Relaxed point defects in CaThBr6 (Pmma)

Each is one defect in a periodic cell, named by the atoms that it adds and removes. Nearby atoms may have rearranged, and its site needn't be the most stable one. Unless it was free, the lattice is the bulk crystal's, which may come from another functional.

One Br vacancy (Br35Ca6Th6, charge +1), loosely relaxed in r2SCAN+rVV10:
47
Lattice="-9.079 4.2112 0 9.079 8.4224 0 0 4.2112 -12.1316" pbc="T T T"
Br 2.276 14.81 -11.376
Br 2.269 10.448 -11.33
Br -0.52 4.217 -10.503
Br -3.999 8.443 -10.519
Br -0.546 8.428 -10.517
Br 5.061 8.41 -10.494
Br -0.61 12.626 -10.504
Br 5.151 12.626 -10.508
Ca 2.269 12.621 -9.357
Th -2.257 6.332 -9.301
Th -2.278 10.521 -9.269
Th 6.807 10.524 -9.259
Ca -6.809 8.256 -9.077
Ca 2.278 8.61 -9.043
Br 0.561 6.342 -8.02
Br -5.099 10.522 -8
Br -5.037 6.251 -7.937
Br 0.482 10.587 -7.883
Br 4.054 10.612 -7.878
Br 0.511 14.653 -7.923
Br -2.197 4.237 -7.234
Br -2.271 8.415 -7.208
Br -2.335 12.618 -7.205
Br 2.272 4.377 -5.136
Br 2.264 12.456 -5.064
Br 2.272 8.444 -4.885
Br -0.547 2.104 -4.367
Br -3.995 6.316 -4.376
Br -0.507 6.319 -4.14
Br 5.056 6.311 -4.135
Br -0.513 10.54 -4.09
Br 5.047 10.535 -4.085
Th -6.808 6.324 -3.328
Th 2.275 6.304 -2.851
Ca -2.267 4.219 -2.802
Ca -2.276 8.424 -2.767
Ca 6.815 8.422 -2.754
Th 2.263 10.542 -2.782
Br 0.638 4.053 -1.717
Br -5.182 4.4 -1.701
Br -5.17 8.261 -1.71
Br 0.63 12.826 -1.692
Br 0.602 8.399 -1.579
Br 3.937 8.404 -1.577
Br -2.302 2.131 -0.71
Br -2.241 6.302 -0.732
Br -2.266 10.523 -0.696

One Ca vacancy (Br36Ca5Th6, charge -2), loosely relaxed in r2SCAN+rVV10:
47
Lattice="-9.079 4.2112 0 9.079 8.4224 0 0 4.2112 -12.1316" pbc="T T T"
Br 2.278 6.514 -11.756
Br 2.27 14.545 -11.745
Br 2.271 10.544 -11.225
Br -0.663 8.466 -10.496
Br 5.164 8.505 -10.494
Br -0.613 12.579 -10.496
Br 5.208 12.588 -10.481
Br -0.535 4.22 -10.342
Br -3.995 8.369 -10.343
Ca 2.226 8.427 -9.333
Ca 2.326 12.65 -9.302
Th -2.382 10.532 -9.155
Th -2.266 6.305 -9.091
Th 6.932 10.522 -9.113
Br -5.099 10.652 -7.998
Br 0.442 6.474 -7.92
Br 0.482 10.521 -7.901
Br 4.057 10.552 -7.882
Br 0.55 14.585 -7.92
Br -4.936 6.133 -7.844
Br -2.364 8.491 -7.067
Br -2.275 12.623 -7.065
Br -2.149 4.132 -7.029
Br 2.257 4.006 -5.079
Br 2.275 8.641 -5.079
Br 2.271 12.627 -4.715
Br 5.095 6.323 -4.454
Br -0.58 6.321 -4.437
Br -0.497 2.11 -4.105
Br -4.065 6.313 -4.118
Br -0.479 10.538 -4.128
Br 5.039 10.522 -4.104
Th 2.264 6.319 -3.384
Ca -2.271 8.427 -2.912
Ca -2.285 4.211 -2.822
Ca 6.821 8.426 -2.828
Th -6.811 6.355 -2.623
Th 2.272 10.485 -2.611
Br 3.941 4.474 -1.768
Br 0.59 8.166 -1.758
Br 0.577 4.467 -1.747
Br 3.958 8.164 -1.746
Br -5.081 4.207 -1.531
Br 0.544 12.639 -1.531
Br -2.35 6.359 -0.851
Br -2.191 10.49 -0.87
Br -2.273 2.105 -0.799

One Th vacancy (Br36Ca6Th5, charge -4), loosely relaxed in r2SCAN+rVV10:
47
Lattice="-9.079 4.2112 0 9.079 8.4224 0 0 4.2112 -12.1316" pbc="T T T"
Br 2.277 10.486 -11.124
Br 2.268 14.817 -11.087
Br 2.273 6.275 -11.016
Br -0.548 4.233 -10.483
Br -3.974 8.415 -10.467
Br -0.539 8.399 -10.455
Br 5.083 8.382 -10.486
Br -0.572 12.63 -10.523
Br 5.099 12.679 -10.499
Th 6.797 10.527 -9.377
Th -2.255 6.318 -9.273
Th -2.265 10.524 -9.305
Ca 2.268 12.631 -9.224
Ca 2.271 8.424 -9.07
Ca -6.807 8.418 -8.997
Br -4.98 6.278 -7.876
Br 0.447 10.574 -7.899
Br 4.09 10.568 -7.923
Br 0.439 14.685 -7.917
Br 0.449 6.32 -7.813
Br -4.976 10.529 -7.831
Br -2.292 12.659 -7.253
Br -2.247 4.173 -7.241
Br -2.264 8.433 -7.206
Br 2.233 4.065 -5.281
Br 2.313 8.568 -5.271
Br 2.271 12.635 -5.203
Br -0.606 2.04 -4.288
Br -4.022 6.252 -4.312
Br -0.511 10.594 -4.314
Br 5.155 10.597 -4.281
Br -0.693 6.348 -4.168
Br -3.838 10.493 -4.154
Th -6.8 6.451 -3.153
Th 2.261 10.4 -3.15
Ca -2.162 4.244 -2.811
Ca -2.268 8.411 -2.82
Ca 6.71 8.393 -2.811
Br 0.61 4.038 -1.686
Br -5.171 4.212 -1.743
Br -5.09 8.19 -1.666
Br 0.554 8.648 -1.668
Br 3.937 8.59 -1.692
Br 0.624 12.647 -1.742
Br -2.263 2.114 -0.626
Br -2.191 6.264 -0.586
Br -2.358 10.562 -0.561

One Th vacancy (Br36Ca6Th5, charge -3, atomic moments summing to 0.8 μB), loosely relaxed in r2SCAN+rVV10:
47
Lattice="-9.079 4.2112 0 9.079 8.4224 0 0 4.2112 -12.1316" pbc="T T T"
Br 2.273 10.488 -11.159
Br 2.268 14.798 -11.155
Br 2.277 6.289 -11.085
Br -0.56 4.254 -10.471
Br -3.962 8.402 -10.458
Br -0.562 8.387 -10.453
Br 5.097 8.383 -10.487
Br -0.584 12.618 -10.521
Br 5.118 12.691 -10.499
Th 6.8 10.529 -9.351
Th -2.265 10.518 -9.265
Ca 2.268 12.626 -9.265
Th -2.258 6.32 -9.194
Ca -6.803 8.418 -9.085
Ca 2.269 8.43 -9.132
Br -5.005 6.28 -7.876
Br 0.46 10.569 -7.901
Br 4.08 10.569 -7.927
Br 0.455 14.689 -7.929
Br 0.473 6.314 -7.812
Br -4.993 10.534 -7.843
Br -2.249 4.161 -7.199
Br -2.266 8.439 -7.15
Br -2.288 12.663 -7.232
Br 2.275 4.071 -5.231
Br 2.266 8.568 -5.227
Br 2.272 12.632 -5.133
Br -0.595 2.072 -4.29
Br -3.975 6.198 -4.335
Br 5.142 10.564 -4.276
Br -0.557 10.655 -4.337
Br -0.779 6.368 -4.219
Br -3.744 10.471 -4.204
Th -6.824 6.463 -3.103
Th 2.287 10.386 -3.092
Ca -2.189 4.196 -2.765
Ca 6.738 8.444 -2.757
Ca -2.268 8.408 -2.701
Br 0.609 4.116 -1.707
Br -5.17 4.223 -1.729
Br -5.091 8.26 -1.712
Br 3.936 8.503 -1.708
Br 0.551 8.585 -1.71
Br 0.625 12.641 -1.73
Br -2.268 2.114 -0.692
Br -2.216 6.257 -0.631
Br -2.33 10.57 -0.592

One interstitial Br atom (Br37Ca6Th6, charge +1), loosely relaxed in r2SCAN+rVV10:
49
Lattice="-9.079 4.2112 0 9.079 8.4224 0 0 4.2112 -12.1316" pbc="T T T"
Br 2.248 6.271 -11.464
Br 2.289 10.605 -11.493
Br 2.253 14.779 -11.146
Br 5.126 12.77 -10.562
Br -3.914 8.378 -10.451
Br -0.596 8.414 -10.469
Br -4.051 12.523 -10.528
Br -0.637 12.649 -10.496
Br -0.551 4.197 -10.38
Th 6.592 10.537 -9.45
Ca 2.205 8.419 -9.355
Ca 2.429 12.588 -9.377
Ca -6.686 8.477 -9.269
Th -2.282 10.508 -9.191
Th -2.219 6.302 -9.086
Br 0.316 14.265 -8.091
Br 3.957 10.513 -8.007
Br 0.516 10.557 -7.98
Br -4.953 6.247 -7.85
Br 0.508 6.451 -7.889
Br -5.102 10.524 -7.906
Br -2.263 4.031 -7.193
Br -2.44 12.657 -7.247
Br -2.28 8.472 -7.09
Br -7.873 7.509 -6.599
Br 2.319 8.3 -4.959
Br 2.336 12.88 -4.984
Br 2.64 4.411 -4.684
Br -0.494 10.59 -4.324
Br 5.132 10.571 -4.321
Br -0.418 6.329 -4.058
Br -0.43 2.138 -3.974
Br -3.957 6.326 -4.025
Br 5.129 6.431 -3.981
Th 2.311 10.599 -3.232
Ca -2.211 8.453 -2.758
Ca -2.233 4.233 -2.721
Ca 6.867 8.481 -2.749
Th -6.748 6.299 -2.598
Th 2.286 6.462 -2.586
Br -5.095 4.073 -1.606
Br 0.608 8.687 -1.618
Br 3.949 8.69 -1.62
Br 0.657 12.474 -1.612
Br 0.629 4.256 -1.526
Br -5.065 8.465 -1.536
Br -2.166 2.114 -0.716
Br -2.22 6.351 -0.667
Br -2.326 10.57 -0.61

One interstitial Br atom (Br37Ca6Th6, charge -1), loosely relaxed in r2SCAN+rVV10:
49
Lattice="-9.079 4.2112 0 9.079 8.4224 0 0 4.2112 -12.1316" pbc="T T T"
Br 2.354 6.213 -11.582
Br 2.238 10.709 -11.637
Br 2.239 14.836 -11.243
Br 5.043 8.579 -10.721
Br -0.568 12.756 -10.748
Br -0.624 4.486 -10.476
Br -3.939 8.21 -10.475
Br -0.638 8.238 -10.504
Br 5.129 12.927 -10.465
Th -2.322 10.617 -9.679
Th 6.809 10.613 -9.561
Ca 2.195 8.479 -9.531
Ca -6.804 8.451 -9.3
Ca 2.314 12.781 -9.303
Th -2.273 6.401 -8.7
Br 0.525 10.647 -8.272
Br -5.104 10.702 -8.253
Br 3.905 10.514 -8.198
Br 0.503 14.767 -8.043
Br 0.672 6.386 -7.938
Br -5.108 6.425 -7.71
Br -2.298 12.695 -7.518
Br -2.382 3.737 -7.259
Br -2.347 9.109 -7.345
Br -2.007 6.462 -5.954
Br 2.209 12.868 -5.127
Br 2.2 8.198 -5.039
Br 2.205 4.32 -4.728
Br -0.577 10.545 -4.483
Br 5.013 10.539 -4.538
Br -0.533 2.206 -4.258
Br 5.04 6.335 -4.149
Br -4.215 6.33 -3.837
Br -0.41 6.377 -3.463
Th 2.24 10.573 -3.393
Ca 6.796 8.503 -3.045
Ca -2.364 4.147 -2.866
Th -6.909 6.31 -2.713
Ca -2.286 8.56 -2.736
Th 2.323 6.405 -2.584
Br 3.953 8.704 -1.757
Br 0.524 12.489 -1.779
Br -5.224 3.96 -1.722
Br 0.64 8.854 -1.678
Br 3.965 4.262 -1.571
Br 0.581 4.116 -1.456
Br -2.271 2.067 -1.008
Br 6.717 6.521 -0.799
Br -2.391 6.273 -0.636

One interstitial Ca atom (Br36Ca7Th6, charge +2), loosely relaxed in r2SCAN+rVV10:
49
Lattice="-9.079 4.2112 0 9.079 8.4224 0 0 4.2112 -12.1316" pbc="T T T"
Br 2.293 6.285 -11.581
Br 2.248 10.64 -11.553
Br 2.38 14.696 -11.309
Br -3.892 8.412 -10.576
Br -0.497 8.429 -10.639
Br -0.603 4.004 -10.55
Br 5.129 8.567 -10.5
Br 5.143 12.525 -10.459
Br -0.61 12.866 -10.536
Th -2.162 6.264 -9.526
Ca -6.903 8.389 -9.496
Ca 2.28 8.494 -9.486
Th -2.174 10.599 -9.548
Ca 2.234 12.664 -9.338
Th 6.789 10.537 -8.914
Br 0.581 6.298 -8.148
Br -5.039 10.473 -8.09
Br 0.544 10.564 -8.139
Br -5.03 6.383 -7.997
Br 3.975 10.533 -7.851
Br 0.507 14.759 -7.799
Br -1.988 8.426 -7.369
Br -2.237 4.429 -7.172
Br -2.274 12.427 -7.181
Ca -4.515 8.441 -6.116
Br 2.285 8.238 -5.075
Br 2.323 12.88 -5.064
Br 2.033 4.244 -4.872
Br -0.461 10.545 -4.437
Br 5.154 10.564 -4.385
Br 5.079 6.29 -4.237
Br -0.495 2.107 -4.097
Br -3.991 6.41 -4.144
Br -0.534 6.376 -4.09
Th 2.339 10.556 -3.327
Ca 6.894 8.432 -2.895
Ca -2.233 4.183 -2.753
Th -6.857 6.283 -2.685
Th 2.212 6.409 -2.71
Ca -2.128 8.495 -2.735
Br 3.988 8.573 -1.771
Br -5.08 4.1 -1.732
Br 3.941 4.261 -1.657
Br 0.653 8.669 -1.685
Br 0.658 12.434 -1.698
Br 0.543 4.247 -1.595
Br -2.334 10.613 -0.924
Br -2.197 2.033 -0.682
Br -2.247 6.388 -0.654

One interstitial Th atom (Br36Ca6Th7, charge +4), relaxed in r2SCAN+rVV10:
49
Lattice="-9.079 4.2112 0 9.079 8.4224 0 0 4.2112 -12.1316" pbc="T T T"
Br 2.285 6.267 -11.586
Br 2.22 10.622 -11.602
Br 2.446 14.67 -11.276
Br -0.49 8.402 -10.657
Br 8.411 12.322 -10.614
Br -0.634 12.931 -10.578
Br -3.909 8.422 -10.508
Br 5.069 8.515 -10.495
Br 5.074 12.499 -10.428
Th -2.133 6.196 -9.665
Th -2.101 10.63 -9.684
Ca -7.069 8.349 -9.548
Ca 2.24 8.509 -9.491
Ca 2.147 12.627 -9.356
Th 6.712 10.514 -8.868
Br 0.52 6.275 -8.193
Br 0.501 10.541 -8.162
Br -5.166 10.435 -8.005
Br -5.143 6.373 -7.934
Br 3.912 10.496 -7.826
Br 0.437 14.741 -7.782
Br -1.958 8.398 -7.321
Br -2.292 4.472 -7.215
Br -2.317 12.34 -7.236
Th -4.533 8.428 -6.114
Br 2.305 8.149 -4.999
Br 2.344 12.912 -5
Br 1.971 4.242 -4.903
Br -0.405 10.529 -4.449
Br 5.19 10.54 -4.399
Br -3.896 10.475 -4.3
Br -3.92 6.412 -4.212
Br -0.473 2.083 -4.076
Br -0.523 6.356 -4.028
Th 2.388 10.537 -3.353
Ca 6.957 8.434 -2.87
Ca -2.221 4.108 -2.749
Ca -2.006 8.504 -2.681
Th -6.938 6.215 -2.563
Th 2.124 6.435 -2.549
Br 4.015 8.537 -1.8
Br -5.043 4.114 -1.734
Br -5.154 8.439 -1.716
Br 0.66 12.35 -1.653
Br 0.503 4.206 -1.574
Br 0.676 8.744 -1.611
Br -2.417 10.603 -0.951
Br -2.225 2.01 -0.625
Br -2.253 6.367 -0.644

Br in place of one Ca atom (Br37Ca5Th6, charge +1), loosely relaxed in r2SCAN+rVV10:
48
Lattice="-9.079 4.2112 0 9.079 8.4224 0 0 4.2112 -12.1316" pbc="T T T"
Br 2.232 14.596 -11.67
Br 2.294 6.398 -11.637
Br 2.369 10.573 -11.322
Br -0.357 8.445 -10.708
Br -4.031 12.517 -10.597
Br 5.003 12.894 -10.604
Br -0.623 12.793 -10.544
Br -0.457 3.947 -10.37
Br -3.965 8.349 -10.375
Th -1.993 6.297 -9.605
Th -2.121 10.435 -9.597
Th 6.478 10.636 -9.573
Ca 2.157 12.676 -9.5
Ca 2.328 8.479 -9.448
Br -6.881 8.301 -8.194
Br 0.764 6.352 -8.076
Br 0.455 10.592 -8.041
Br 3.98 10.605 -7.991
Br -5.556 6.262 -7.791
Br -4.503 10.84 -7.676
Br -2.085 8.268 -7.458
Br -2.495 4.495 -7.432
Br -0.582 14.227 -7.381
Br -2.531 12.508 -7.281
Br 2.298 8.576 -5.03
Br 2.305 3.965 -4.87
Br 2.296 12.649 -4.7
Br -0.533 6.304 -4.409
Br 5.151 6.299 -4.282
Br -0.508 10.535 -4.084
Br 5.13 10.51 -4.102
Br -3.984 6.293 -4.024
Br -0.47 2.096 -3.919
Th 2.278 6.302 -3.247
Ca -2.23 4.211 -2.819
Ca -2.249 8.409 -2.848
Ca 6.833 8.413 -2.759
Th 2.278 10.512 -2.675
Th -6.767 6.323 -2.528
Br 3.987 4.412 -1.673
Br 0.608 4.457 -1.683
Br 0.569 8.22 -1.716
Br 3.958 8.257 -1.729
Br -5.021 4.139 -1.499
Br 0.561 12.577 -1.488
Br -2.132 2.098 -0.588
Br -2.28 6.297 -0.606
Br -2.345 10.56 -0.603

Br in place of one Ca atom (Br37Ca5Th6, charge -1), relaxed in r2SCAN+rVV10:
48
Lattice="-9.079 4.2112 0 9.079 8.4224 0 0 4.2112 -12.1316" pbc="T T T"
Br 2.274 6.439 -11.715
Br 2.244 14.587 -11.724
Br 2.258 10.536 -11.32
Br -4.016 12.579 -10.59
Br -0.549 12.703 -10.58
Br -0.598 8.264 -10.547
Br 5.139 12.816 -10.535
Br -0.591 4.337 -10.348
Br -3.918 8.198 -10.343
Th -2.226 10.474 -9.502
Th 6.727 10.565 -9.506
Ca 2.133 8.429 -9.432
Ca 2.422 12.62 -9.432
Th -2.237 6.294 -8.82
Br -6.758 8.359 -8.369
Br -5.289 10.523 -8.138
Br 4.045 10.512 -8.054
Br 0.501 10.568 -8.067
Br 0.882 14.699 -8.054
Br 0.319 6.723 -7.636
Br -4.675 5.871 -7.462
Br -2.264 12.636 -7.411
Br -1.991 3.794 -7.152
Br -2.426 8.77 -7.159
Br 2.241 4.005 -4.95
Br 2.199 8.607 -5.035
Br 2.246 12.636 -4.715
Br 5.044 6.33 -4.421
Br -0.667 6.312 -4.314
Br 5.002 10.521 -4.171
Br -0.509 2.091 -4.139
Br -0.563 10.518 -4.081
Br -4.07 6.338 -3.96
Th 2.229 6.322 -3.281
Ca 6.777 8.454 -2.886
Ca -2.304 4.162 -2.838
Ca -2.312 8.435 -2.787
Th -6.847 6.331 -2.574
Th 2.256 10.507 -2.634
Br 0.543 4.423 -1.7
Br 3.924 4.474 -1.702
Br 0.545 8.212 -1.72
Br 3.94 8.208 -1.728
Br -5.09 4.177 -1.509
Br 0.498 12.612 -1.523
Br -2.284 2.079 -0.896
Br -2.27 10.565 -0.667
Br -2.323 6.286 -0.622

Br in place of one Ca atom (Br37Ca5Th6, charge -3), loosely relaxed in r2SCAN+rVV10:
48
Lattice="-9.079 4.2112 0 9.079 8.4224 0 0 4.2112 -12.1316" pbc="T T T"
Br 2.31 6.559 -11.868
Br 2.237 14.482 -11.893
Br 2.276 10.566 -11.16
Br -0.547 8.426 -10.464
Br 5.174 8.493 -10.509
Br -0.611 12.618 -10.498
Br 5.103 12.655 -10.437
Br -0.702 4.209 -10.326
Br -3.815 8.374 -10.333
Br -6.793 8.323 -9.332
Ca 2.246 8.354 -9.34
Ca 2.318 12.772 -9.286
Th -2.315 10.532 -9.119
Th 6.872 10.525 -9.058
Th -2.253 6.308 -8.98
Br 0.497 10.548 -7.888
Br 4.048 10.542 -7.868
Br -4.976 10.763 -7.947
Br 0.387 6.538 -7.806
Br 0.413 14.459 -7.817
Br -4.824 6.073 -7.684
Br -2.11 4.078 -6.951
Br -2.362 8.553 -6.994
Br -2.292 12.611 -7.015
Br 2.252 4.033 -5.135
Br 2.262 8.601 -5.102
Br 2.271 12.634 -4.721
Br -0.629 6.312 -4.457
Br 5.112 6.334 -4.481
Br -0.487 10.527 -4.151
Br -0.499 2.12 -4.127
Br -4.073 6.33 -4.118
Br 5.041 10.509 -4.14
Th 2.259 6.297 -3.413
Ca -2.278 8.428 -2.923
Ca 6.823 8.426 -2.863
Ca -2.293 4.209 -2.848
Th -6.814 6.381 -2.658
Th 2.266 10.473 -2.648
Br 0.569 4.486 -1.774
Br 3.948 4.508 -1.798
Br 0.577 8.129 -1.813
Br 3.957 8.14 -1.794
Br -5.08 4.2 -1.556
Br 0.539 12.65 -1.555
Br -2.272 2.101 -0.851
Br -2.346 6.353 -0.865
Br -2.202 10.502 -0.896

Br in place of one Ca atom (Br37Ca5Th6, charge -2, atomic moments summing to 0.8 μB), loosely relaxed in r2SCAN+rVV10:
48
Lattice="-9.079 4.2112 0 9.079 8.4224 0 0 4.2112 -12.1316" pbc="T T T"
Br 2.312 6.49 -11.761
Br 2.253 14.557 -11.769
Br 2.27 10.571 -11.297
Br 5.149 8.551 -10.596
Br -0.599 12.629 -10.596
Br -0.624 8.356 -10.549
Br 5.191 12.682 -10.492
Br -3.938 8.219 -10.357
Br -0.574 4.299 -10.338
Ca 2.184 8.471 -9.406
Th -2.346 10.508 -9.4
Ca 2.401 12.639 -9.358
Th 6.9 10.541 -9.237
Th -2.238 6.3 -8.898
Br -6.79 8.331 -8.57
Br 4.006 6.556 -8.135
Br 4.068 10.536 -7.953
Br 0.481 10.55 -8.032
Br 0.561 14.413 -7.949
Br 0.355 6.725 -7.728
Br -4.733 5.88 -7.566
Br -2.28 12.586 -7.252
Br -2.447 8.683 -7.12
Br -1.962 3.956 -7.011
Br 2.238 8.635 -5.088
Br 2.249 4.009 -5.024
Br 2.269 12.641 -4.719
Br 5.064 6.334 -4.467
Br -0.64 6.315 -4.379
Br 5.026 10.528 -4.161
Br -0.492 2.106 -4.127
Br -0.511 10.536 -4.147
Br -4.061 6.341 -4.028
Th 2.247 6.333 -3.364
Ca -2.287 8.449 -2.858
Ca 6.807 8.441 -2.893
Ca -2.294 4.183 -2.833
Th -6.823 6.355 -2.602
Th 2.263 10.494 -2.635
Br 3.934 4.501 -1.756
Br 0.562 8.187 -1.767
Br 3.953 8.189 -1.759
Br 0.562 4.459 -1.731
Br -5.08 4.186 -1.533
Br 0.528 12.635 -1.538
Br -2.279 2.079 -0.89
Br -2.202 10.551 -0.853
Br -2.367 6.318 -0.731

Br in place of one Th atom (Br37Ca6Th5, charge +1), loosely relaxed in r2SCAN+rVV10:
48
Lattice="-9.079 4.2112 0 9.079 8.4224 0 0 4.2112 -12.1316" pbc="T T T"
Br 2.498 14.604 -11.561
Br 2.279 6.424 -11.526
Br 2.26 10.534 -11.218
Br -0.578 8.37 -10.554
Br -4.002 8.392 -10.536
Br 5.13 8.538 -10.463
Br 5.158 12.471 -10.472
Br -0.51 4.103 -10.447
Br -0.539 12.725 -10.446
Th -2.258 10.505 -9.371
Th -2.266 6.27 -9.331
Ca -6.778 8.413 -9.314
Ca 2.304 8.497 -9.268
Ca 2.293 12.519 -9.234
Th 6.839 10.522 -9.056
Br -5.056 6.269 -8.091
Br 0.547 6.329 -8.036
Br -5.038 10.524 -8.011
Br 0.477 10.47 -7.965
Br 0.6 14.738 -7.814
Br 4.031 10.52 -7.742
Br -2.285 8.368 -7.318
Br -2.255 12.552 -7.172
Br -2.249 4.276 -7.139
Br 1.797 4.836 -5.171
Br 2.303 8.485 -4.992
Br 1.996 12.248 -4.786
Br -5.331 6.294 -4.61
Br -0.202 11.021 -4.588
Br -2.801 10.313 -4.441
Br -1.647 6.309 -4.265
Br -0.467 2.121 -4.112
Br 5.118 10.505 -4.015
Br 2.897 6.328 -3.709
Ca 6.879 8.429 -2.68
Ca -2.192 4.132 -2.579
Th -7.132 6.458 -2.445
Ca -2.183 8.338 -2.427
Th 2.537 10.349 -2.439
Br 3.954 4.434 -1.914
Br 4.063 7.962 -1.778
Br 0.602 8.434 -1.818
Br -5.067 4.391 -1.679
Br 0.522 4.518 -1.666
Br 0.583 12.466 -1.511
Br -2.176 10.556 -0.7
Br -2.323 1.996 -0.587
Br -2.362 6.317 -0.451

Br in place of one Th atom (Br37Ca6Th5, charge -1), loosely relaxed in r2SCAN+rVV10:
48
Lattice="-9.079 4.2112 0 9.079 8.4224 0 0 4.2112 -12.1316" pbc="T T T"
Br 2.168 6.293 -11.393
Br 2.342 14.729 -11.336
Br 2.275 10.537 -11.182
Br -3.934 8.424 -10.523
Br -0.518 8.42 -10.477
Br 5.078 8.453 -10.49
Br 5.15 12.616 -10.482
Br -0.575 12.748 -10.534
Br -0.543 4.138 -10.444
Th -2.248 10.567 -9.357
Th -2.22 6.316 -9.291
Ca -6.796 8.383 -9.301
Ca 2.269 12.639 -9.286
Ca 2.263 8.51 -9.183
Th 6.781 10.525 -9.196
Br -4.972 6.293 -8.035
Br -5.067 10.512 -8.015
Br 0.421 10.642 -7.965
Br 0.529 6.303 -7.907
Br 4.046 10.597 -7.853
Br 0.56 14.732 -7.849
Br -2.251 8.46 -7.273
Br -2.229 4.226 -7.173
Br -2.326 12.631 -7.195
Br 1.935 9.257 -5.213
Br -5.978 7.374 -4.963
Br -3.617 6.519 -4.61
Br 2.199 12.646 -4.638
Br 4.822 6.281 -4.453
Br -1.44 10.579 -4.379
Br -1.034 6.215 -4.29
Br 2.426 6.172 -4.3
Br -0.46 2.183 -4.084
Br 5.234 10.583 -4.128
Th 2.484 10.403 -2.78
Ca 6.693 8.481 -2.626
Ca -2.105 4.11 -2.527
Ca -2.272 8.453 -2.532
Th -7.074 6.322 -2.395
Br 0.523 8.547 -1.836
Br 0.629 4.456 -1.654
Br -5.036 8.173 -1.687
Br -4.995 4.341 -1.626
Br 3.991 8.317 -1.631
Br 0.484 12.347 -1.59
Br -2.39 10.554 -0.65
Br -2.175 6.313 -0.563
Br -2.158 2.062 -0.549

Br in place of one Th atom (Br37Ca6Th5, charge -3), relaxed in r2SCAN+rVV10:
48
Lattice="-9.079 4.2112 0 9.079 8.4224 0 0 4.2112 -12.1316" pbc="T T T"
Br 2.264 10.462 -11.184
Br 2.276 14.871 -11.093
Br 2.285 6.232 -10.976
Br -0.611 12.632 -10.572
Br -0.561 4.268 -10.454
Br -4 12.554 -10.494
Br 5.137 12.73 -10.5
Br -0.548 8.348 -10.389
Br -3.937 8.383 -10.407
Th 6.784 10.527 -9.399
Th -2.27 10.527 -9.26
Ca 2.265 12.627 -9.339
Th -2.235 6.297 -9.11
Ca 2.267 8.427 -9.106
Ca -6.792 8.393 -8.955
Br 0.417 10.644 -7.956
Br 4.073 10.599 -7.987
Br 0.44 14.629 -7.969
Br -4.944 6.192 -7.862
Br -4.993 10.538 -7.784
Br 0.481 6.303 -7.719
Br -2.217 4.096 -7.18
Br -2.322 12.688 -7.249
Br -2.26 8.461 -7.116
Br -6.697 7.831 -5.53
Br 2.103 9.05 -5.499
Br 2.264 12.638 -5.134
Br -0.598 2.072 -4.3
Br -3.631 6.22 -4.294
Br -0.967 10.64 -4.273
Br 5.128 10.568 -4.299
Br -0.319 6.301 -4.037
Br 4.843 6.334 -4.038
Br 2.288 6.318 -3.684
Th -6.804 6.406 -3.151
Th 2.271 10.467 -3.128
Ca -2.091 4.154 -2.743
Ca -2.265 8.393 -2.656
Ca 6.637 8.505 -2.725
Br -5.158 4.252 -1.775
Br 0.614 12.627 -1.779
Br 0.498 8.8 -1.653
Br 0.647 3.875 -1.569
Br -5.031 8.044 -1.639
Br 3.905 8.742 -1.584
Br -2.264 2.129 -0.689
Br -2.116 6.211 -0.618
Br 6.638 6.377 -0.585

Br in place of one Th atom (Br37Ca6Th5, charge -2, atomic moments summing to 0.8 μB), loosely relaxed in r2SCAN+rVV10:
48
Lattice="-9.079 4.2112 0 9.079 8.4224 0 0 4.2112 -12.1316" pbc="T T T"
Br 2.327 14.767 -11.314
Br 2.288 6.284 -11.181
Br 2.294 10.482 -11.202
Br -0.538 12.582 -10.551
Br -0.535 4.269 -10.461
Br -3.96 12.552 -10.53
Br 5.157 12.711 -10.464
Br -3.915 8.367 -10.411
Br -0.53 8.364 -10.419
Th 6.819 10.495 -9.419
Th -2.234 10.519 -9.27
Ca 2.308 12.588 -9.303
Ca -6.772 8.41 -9.185
Ca 2.295 8.422 -9.225
Th -2.211 6.298 -9.099
Br 0.518 14.66 -8.026
Br -4.988 6.232 -7.883
Br -5.014 10.526 -7.914
Br 4.082 10.529 -7.935
Br 0.48 10.579 -7.906
Br 0.542 6.301 -7.797
Br -2.198 4.085 -7.186
Br -2.269 12.672 -7.246
Br -2.261 8.448 -7.12
Br -6.8 7.882 -5.385
Br 1.903 9.177 -5.078
Br 2.245 12.509 -4.826
Br 4.788 6.449 -4.423
Br -0.605 6.345 -4.274
Br 2.333 6.469 -4.296
Br -1.411 10.59 -4.278
Br -0.587 2.003 -4.205
Br -3.915 6.175 -4.23
Br 5.126 10.532 -4.098
Th -6.79 6.415 -2.991
Ca -2.074 4.194 -2.789
Ca -2.278 8.245 -2.668
Ca 6.739 8.529 -2.567
Th 2.518 10.509 -2.576
Br -5.048 8.348 -1.751
Br 0.655 4.12 -1.68
Br 0.507 8.713 -1.747
Br 0.596 12.596 -1.654
Br 3.977 8.323 -1.572
Br -5.062 4.383 -1.53
Br -2.254 2.18 -0.65
Br -2.117 6.221 -0.62
Br -2.319 10.542 -0.511
